Relaxed point defects in Y6Cu16Al7 (Fm-3m)

Each is one defect in a periodic cell, named by the atoms that it adds and removes. Nearby atoms may have rearranged, and its site needn't be the most stable one. Unless it was free, the lattice is the bulk crystal's, which may come from another functional.

One interstitial H atom (Al7Cu16HY6), relaxed in r2SCAN with the lattice free:
30
Lattice="6.1206 0 -6.1206 -6.1206 -6.1206 0 0 6.1206 -6.1206" pbc="T T T"
Cu 2.132 2.136 -10.106
Cu 3.98 3.985 -10.106
Y -0.004 0 -9.624
Al 3.056 0 -9.182
Al 6.116 3.061 -9.182
Cu 3.98 2.136 -8.257
Cu 2.132 3.985 -8.257
Cu -1.501 -1.497 -7.619
Cu 1.493 -1.497 -7.619
Cu -1.501 1.497 -7.619
Cu 1.493 1.497 -7.619
Y -0.004 -3.502 -6.121
Al 3.056 -3.06 -6.121
Y -3.507 0 -6.121
Al -0.004 0 -6.121
Y 3.499 0 -6.121
H 6.116 0 -6.121
Al 3.056 3.061 -6.121
Y -0.004 3.503 -6.121
Cu -1.501 -1.497 -4.624
Cu 1.493 -1.497 -4.624
Cu -1.501 1.497 -4.624
Cu 1.493 1.497 -4.624
Cu -2.14 -3.984 -3.985
Cu -3.989 -2.136 -3.985
Al -0.004 -3.06 -3.061
Al 3.056 0 -3.061
Y -0.004 0 -2.619
Cu -3.989 -3.984 -2.137
Cu -2.14 -2.136 -2.137
